Relaxed structures from a DFT study of a stack of amorphous Al2O3 on ZnO(11-20)

They can include metastable forms and reference structures, such as a clean host or a free molecule. Learned potentials proposed many of the starting structures, and made any amorphous part.

A periodic cell (Al50O139Zn64), relaxed in r2SCAN:
253
Lattice="11.2082 0 0 0 10.4233 0 0 0 24.4161" pbc="T T T"
Zn 7.514 2.72 0.258
O 3.934 7.178 0.517
O 9.68 1.747 0.595
Zn 3.822 5.178 0.62
O 7.558 10.07 0.588
Zn 9.551 10.215 0.595
O 7.538 4.63 0.705
O 3.777 2.098 0.849
Zn 1.858 2.636 0.799
O 1.861 4.636 0.758
O 9.464 7.296 0.845
Zn 1.982 7.929 0.775
Zn 7.628 7.949 0.817
O 1.989 9.831 0.811
Zn 3.734 0.09 0.935
Zn 9.297 5.263 0.942
O 6.722 2.101 2.189
Zn 6.728 0.145 2.3
Zn 10.341 2.537 2.263
O 4.723 4.667 2.288
Zn 6.631 5.227 2.26
Zn 4.82 7.825 2.256
O 4.873 9.815 2.334
O 10.378 9.787 2.349
O 1.036 1.983 2.397
Zn 4.88 2.701 2.398
O 10.402 4.536 2.372
O 1.121 7.197 2.437
O 6.677 7.224 2.356
Zn 10.475 7.831 2.435
Zn 1.027 10.417 2.36
Zn 1.03 5.244 2.473
O 3.905 1.982 3.947
O 9.473 1.977 3.936
Zn 7.612 2.638 3.855
O 7.582 4.611 3.917
O 3.908 7.222 3.906
O 7.61 9.807 3.896
Zn 9.477 0 3.97
Zn 2.027 2.586 3.989
O 2.02 4.566 4.007
Zn 3.868 5.245 3.958
Zn 9.456 5.182 4
O 9.484 7.164 4.002
Zn 7.62 7.822 3.968
Zn 2.043 7.852 4.031
O 2.027 9.822 3.986
Zn 3.903 10.42 3.958
O 6.714 1.969 5.508
Zn 6.711 10.412 5.543
O 1.095 1.961 5.607
Zn 4.847 2.598 5.564
Zn 10.431 2.574 5.552
O 4.818 4.579 5.553
O 10.43 4.553 5.59
Zn 1.085 5.188 5.628
Zn 6.689 5.203 5.55
O 1.102 7.168 5.626
O 6.702 7.181 5.593
Zn 4.838 7.806 5.552
Zn 10.436 7.791 5.603
O 4.844 9.781 5.556
O 10.427 9.771 5.579
Zn 1.084 10.407 5.604
Zn 7.661 2.556 7.133
O 7.644 4.535 7.139
O 7.651 9.751 7.146
O 3.918 1.946 7.171
O 9.528 1.925 7.188
Zn 2.047 2.567 7.222
O 2.037 4.545 7.226
Zn 3.899 5.179 7.188
Zn 9.514 5.152 7.23
O 9.513 7.133 7.216
O 3.913 7.157 7.175
Zn 2.043 7.779 7.244
Zn 7.649 7.776 7.21
O 2.038 9.757 7.201
Zn 3.905 10.389 7.17
Zn 9.518 10.368 7.231
O 6.754 1.905 8.767
Zn 10.476 2.513 8.807
Zn 4.893 2.553 8.769
O 4.846 4.533 8.796
O 10.459 4.492 8.831
Zn 6.717 5.15 8.752
O 6.729 7.127 8.848
Zn 10.471 7.744 8.816
Zn 4.861 7.766 8.791
O 4.863 9.739 8.759
O 10.457 9.72 8.845
Zn 6.738 10.346 8.788
Zn 1.106 10.372 8.826
O 1.15 1.929 8.862
Zn 1.113 5.128 8.867
O 1.131 7.113 8.87
O 7.676 4.475 10.309
O 9.591 1.817 10.435
O 3.988 1.927 10.386
Zn 7.733 2.495 10.357
Zn 3.916 5.128 10.419
O 3.954 7.109 10.413
O 9.56 7.056 10.415
O 2.048 9.703 10.397
O 7.703 9.669 10.35
Zn 3.899 10.366 10.354
Zn 2.118 2.534 10.481
O 2.045 4.525 10.486
Zn 9.55 5.063 10.491
Zn 2.086 7.738 10.464
Zn 7.696 7.703 10.458
Zn 9.579 10.243 10.551
O 4.931 9.724 11.902
O 6.8 1.817 12.02
Zn 10.642 2.354 12.004
Zn 6.816 5.072 11.984
Zn 4.877 7.734 12.043
O 1.316 1.777 12.138
Zn 4.897 2.48 12.053
O 10.531 4.332 12.074
O 4.914 4.501 12.06
Zn 10.468 7.596 12.074
Zn 1.203 10.228 12.142
Zn 6.82 10.21 12.053
Zn 1.161 5.081 12.22
O 1.224 7.143 12.234
O 6.728 7.054 12.221
O 10.531 9.581 12.201
O 8.014 4.115 13.118
O 9.219 6.493 13.187
O 8.081 9.244 13.167
O 2.673 9.399 13.2
O 9.31 1.522 13.41
O 3.745 1.598 13.369
Al 7.761 2.431 13.411
O 2.484 4.162 13.37
O 3.766 6.77 13.393
Al 4.164 10.311 13.49
Al 9.662 4.811 13.642
Al 4.024 5.012 13.565
Al 7.851 7.546 13.567
Al 2.3 7.747 13.578
Al 2.19 2.393 13.747
Al 9.595 9.929 13.898
O 0.211 5.535 14.347
O 0.577 2.868 14.354
O 5.546 9.964 14.443
O 11.101 0.254 14.606
Al 10.398 1.942 14.841
O 6.793 1.992 14.807
O 4.923 4.219 14.842
O 9.941 8.326 14.827
O 9.519 3.701 15.08
O 1.369 8.111 15.088
Al 11.15 7.061 15.152
Al 1.276 4.337 15.307
O 7.513 7.32 15.32
Al 6.79 0.26 15.374
O 8.553 10.375 15.508
O 2.431 0.361 15.721
O 2.728 5.545 15.708
Al 0.992 9.851 15.71
O 2.518 2.983 15.769
Al 6.165 3.218 15.938
Al 3.785 4.152 16.246
O 6.868 4.856 16.249
O 4.965 7.71 16.323
Al 8.969 7.798 16.265
Al 6.298 6.526 16.42
O 10.134 1.814 16.606
O 10.296 6.65 16.639
Al 9.96 3.57 16.789
Al 3.166 1.507 16.854
O 4.659 2.682 16.919
O 0.356 4.36 16.885
Al 3.431 6.742 16.977
O 6.331 0.075 17.06
Al 9.445 0.181 17.084
O 11.09 9.731 17.208
O 7.279 2.749 17.348
O 4.542 5.372 17.464
Al 5.021 9.128 17.617
O 1.72 6.822 17.734
O 8.699 8.792 17.674
O 3.936 0.073 17.857
Al 7.418 4.578 17.915
Al 0.173 5.913 17.987
O 7.191 6.583 17.999
Al 7.017 1.264 18.223
O 9.187 4.437 18.154
O 2.145 1.615 18.43
O 3.871 7.897 18.407
O 8.668 0.737 18.62
O 2.768 4.169 18.877
Al 7.58 8.088 18.869
Al 11.099 9.04 18.865
Al 4.496 4.503 19.037
Al 1.315 3.061 19.106
O 10.678 7.316 19.129
O 6.135 9.106 19.139
Al 2.826 0.156 19.196
O 6.253 4.176 19.232
Al 2.355 7.666 19.151
O 1.628 9.259 19.31
O 10.857 2.394 19.369
O 0.38 4.762 19.416
Al 9.959 3.957 19.752
O 6.277 1.482 19.912
Al 9.674 1.268 20.086
O 10.38 9.957 20.201
O 8.633 2.783 20.315
Al 5.718 10.262 20.44
Al 6.958 3.139 20.519
O 2.176 6.657 20.496
O 8.144 7.734 20.497
Al 9.792 6.965 20.647
Al 2.314 4.819 20.673
O 3.912 10.316 20.658
O 4.183 4.743 20.785
O 1.76 3.05 20.879
O 9.463 5.237 20.915
O 6.865 4.387 21.808
O 11.024 7.633 21.776
O 6.636 9.661 21.833
O 1.375 0.176 22.037
O 10.132 1.188 21.979
Al 10.871 9.943 21.965
Al 5.274 5.091 22.107
O 5.448 6.853 22.145
Al 7.095 7.793 22.114
Al 1.64 1.983 22.214
Al 1.597 7.104 22.152
Al 3.133 10.125 22.34
O 1.822 5.281 22.371
Al 8.633 4.949 22.512
O 2.924 8.285 22.54
O 3.295 1.59 22.727
O 8.466 6.798 22.791
O 8.77 3.307 23.121
Al 10.111 2.279 23.379
Al 4.571 7.934 23.409
O 10.16 9.23 23.446
O 0.668 2.786 23.506
O 4.617 4.184 23.507
O 6.119 1.586 23.629
O 10.291 5.328 23.602
Al 10.218 7.368 23.558
O 4.51 9.822 23.575
Al 6.356 10.175 23.603
Al 4.549 2.408 23.674
Al 0.835 5.086 23.779
O 6.383 8.26 23.808
O 0.868 6.996 23.923

A periodic cell (Al50O139Zn64), relaxed in HSE06:
253
Lattice="11.2082 0 0 0 10.4233 0 0 0 24.4161" pbc="T T T"
Zn 7.528 2.712 0.245
O 3.944 7.173 0.497
O 9.671 1.75 0.575
Zn 3.836 5.168 0.6
O 7.554 10.052 0.575
Zn 9.548 10.215 0.577
O 1.863 4.64 0.737
O 7.555 4.612 0.713
O 3.779 2.094 0.826
Zn 1.857 2.634 0.774
O 9.471 7.296 0.817
Zn 1.993 7.927 0.763
Zn 7.627 7.933 0.797
O 2 9.825 0.814
Zn 3.745 0.083 0.91
Zn 9.312 5.259 0.909
O 6.716 2.091 2.198
Zn 4.828 7.821 2.249
Zn 6.725 0.136 2.289
Zn 10.345 2.535 2.252
O 4.726 4.661 2.278
Zn 6.638 5.213 2.259
O 6.683 7.216 2.343
O 4.868 9.812 2.326
O 10.379 9.788 2.333
O 1.04 1.986 2.38
Zn 4.873 2.691 2.383
O 10.402 4.538 2.357
O 1.121 7.195 2.422
Zn 10.474 7.83 2.415
Zn 1.032 10.417 2.351
Zn 1.032 5.24 2.457
O 3.904 1.982 3.944
O 9.477 1.976 3.928
Zn 7.613 2.632 3.858
O 7.585 4.607 3.923
O 3.911 7.22 3.901
O 7.61 9.805 3.893
Zn 2.024 2.585 3.981
O 2.019 4.569 3.998
Zn 3.871 5.24 3.95
Zn 9.46 5.18 3.99
O 9.49 7.165 3.989
Zn 2.043 7.847 4.018
Zn 7.621 7.817 3.961
O 2.025 9.82 3.984
Zn 3.903 10.417 3.955
Zn 9.479 10.419 3.958
O 6.714 1.97 5.517
Zn 6.712 10.41 5.543
O 1.096 1.963 5.605
Zn 4.845 2.596 5.564
Zn 10.429 2.573 5.55
O 4.816 4.58 5.555
O 10.429 4.555 5.587
Zn 1.087 5.186 5.625
Zn 6.691 5.2 5.554
O 1.105 7.169 5.62
O 6.704 7.182 5.59
Zn 4.838 7.804 5.552
Zn 10.437 7.79 5.597
O 4.841 9.782 5.559
O 10.425 9.773 5.576
Zn 1.085 10.406 5.603
Zn 7.659 2.558 7.144
O 3.92 1.95 7.179
O 9.529 1.93 7.191
Zn 2.046 2.568 7.224
O 2.034 4.549 7.229
O 7.641 4.54 7.151
Zn 3.899 5.179 7.195
Zn 9.514 5.154 7.229
O 9.516 7.139 7.216
O 3.916 7.16 7.181
Zn 2.043 7.78 7.242
Zn 7.649 7.777 7.212
O 2.036 9.761 7.206
O 7.648 9.755 7.154
Zn 3.906 10.39 7.177
Zn 9.517 10.37 7.23
O 6.753 1.913 8.783
Zn 10.474 2.518 8.814
Zn 4.888 2.557 8.783
O 4.841 4.54 8.811
O 10.454 4.501 8.838
Zn 6.714 5.154 8.767
Zn 10.47 7.747 8.822
Zn 4.861 7.769 8.802
O 4.858 9.745 8.774
Zn 1.107 10.374 8.833
Zn 6.736 10.351 8.797
O 1.149 1.934 8.868
Zn 1.113 5.132 8.873
O 1.133 7.12 8.875
O 6.731 7.135 8.855
O 10.454 9.726 8.851
O 7.664 4.486 10.333
O 9.588 1.829 10.445
O 3.989 1.934 10.405
Zn 7.726 2.504 10.379
Zn 3.915 5.135 10.441
O 3.958 7.117 10.43
O 9.558 7.067 10.427
O 2.047 9.711 10.41
O 7.694 9.679 10.369
Zn 3.903 10.37 10.377
Zn 2.116 2.536 10.491
O 2.043 4.53 10.497
Zn 9.54 5.072 10.497
Zn 2.089 7.746 10.471
Zn 7.693 7.712 10.47
Zn 9.571 10.255 10.555
O 4.925 9.727 11.933
O 6.797 1.831 12.048
Zn 10.631 2.365 12.023
Zn 6.804 5.077 12.013
Zn 4.888 2.489 12.08
O 10.525 4.342 12.083
O 4.896 4.513 12.095
Zn 10.462 7.607 12.088
Zn 4.874 7.734 12.072
Zn 6.814 10.222 12.072
O 1.306 1.785 12.15
Zn 1.157 5.085 12.23
O 6.733 7.062 12.242
O 1.22 7.151 12.241
O 10.52 9.591 12.213
Zn 1.199 10.234 12.154
O 8.014 4.121 13.134
O 9.223 6.499 13.207
O 8.071 9.25 13.19
O 2.666 9.401 13.218
O 9.303 1.528 13.423
O 3.729 1.598 13.382
Al 7.761 2.443 13.436
O 2.466 4.166 13.399
O 3.75 6.775 13.41
Al 4.152 10.316 13.512
Al 9.661 4.814 13.649
Al 4.001 5.02 13.603
Al 7.858 7.552 13.586
Al 2.287 7.751 13.587
Al 2.179 2.391 13.761
Al 9.586 9.935 13.909
O 0.57 2.867 14.365
O 0.21 5.541 14.352
O 5.528 9.982 14.472
O 11.089 0.258 14.614
Al 10.39 1.945 14.85
O 6.787 1.999 14.824
O 9.933 8.332 14.838
O 4.915 4.212 14.859
O 9.518 3.702 15.081
O 1.354 8.116 15.091
Al 11.139 7.064 15.154
Al 1.28 4.342 15.297
O 7.517 7.317 15.333
Al 6.785 0.268 15.388
O 8.547 10.384 15.518
O 2.411 0.37 15.727
O 2.741 5.546 15.702
Al 0.98 9.853 15.712
O 2.512 2.985 15.779
Al 6.149 3.217 15.954
Al 3.777 4.15 16.259
O 6.857 4.852 16.258
O 4.975 7.702 16.334
Al 8.969 7.801 16.275
Al 6.306 6.523 16.432
O 10.131 1.822 16.61
O 10.294 6.654 16.641
Al 9.971 3.579 16.782
Al 3.154 1.509 16.859
O 4.644 2.686 16.937
O 0.358 4.372 16.871
Al 3.439 6.739 16.979
O 6.334 0.073 17.072
Al 9.447 0.189 17.083
O 11.082 9.735 17.208
O 7.265 2.745 17.356
O 4.535 5.367 17.474
Al 5.019 9.126 17.615
O 1.723 6.815 17.722
O 8.7 8.79 17.682
O 3.932 0.07 17.844
Al 7.417 4.567 17.915
Al 0.179 5.91 17.979
O 7.197 6.576 18.003
O 9.184 4.429 18.143
Al 7.023 1.259 18.227
O 2.151 1.611 18.442
O 3.859 7.904 18.396
O 8.674 0.737 18.618
O 2.769 4.161 18.885
Al 7.578 8.083 18.867
Al 11.093 9.039 18.858
Al 4.496 4.487 19.034
Al 1.319 3.058 19.116
O 10.686 7.316 19.123
Al 2.344 7.661 19.137
O 6.132 9.095 19.135
Al 2.828 0.143 19.184
O 6.252 4.168 19.231
O 1.623 9.254 19.297
O 10.863 2.394 19.368
O 0.377 4.755 19.399
Al 9.963 3.954 19.734
O 6.287 1.472 19.913
Al 9.682 1.269 20.08
O 10.383 9.957 20.194
O 8.64 2.781 20.303
Al 5.72 10.254 20.431
Al 6.968 3.132 20.508
O 2.178 6.651 20.481
O 8.147 7.73 20.489
Al 9.794 6.963 20.636
O 3.917 10.309 20.641
Al 2.327 4.816 20.671
O 4.19 4.737 20.778
O 1.76 3.055 20.885
O 9.466 5.236 20.891
O 6.874 4.373 21.797
O 11.027 7.626 21.761
O 6.636 9.65 21.819
O 1.384 0.166 22.02
O 10.139 1.187 21.965
Al 10.877 9.947 21.952
Al 5.286 5.078 22.094
O 5.457 6.837 22.136
Al 1.602 7.107 22.131
Al 7.097 7.782 22.098
Al 1.648 1.968 22.202
Al 3.142 10.116 22.319
O 1.835 5.291 22.363
Al 8.647 4.945 22.484
O 2.936 8.28 22.517
O 3.304 1.574 22.706
O 8.472 6.787 22.77
O 8.793 3.315 23.105
Al 10.122 2.277 23.364
Al 4.577 7.926 23.389
O 10.166 9.23 23.425
O 0.679 2.745 23.499
O 4.63 4.167 23.489
Al 10.223 7.37 23.533
O 6.124 1.571 23.622
O 10.311 5.334 23.58
O 4.516 9.811 23.556
Al 6.359 10.161 23.587
Al 4.556 2.392 23.656
Al 0.85 5.125 23.768
O 6.388 8.251 23.784
O 0.877 7.01 23.901
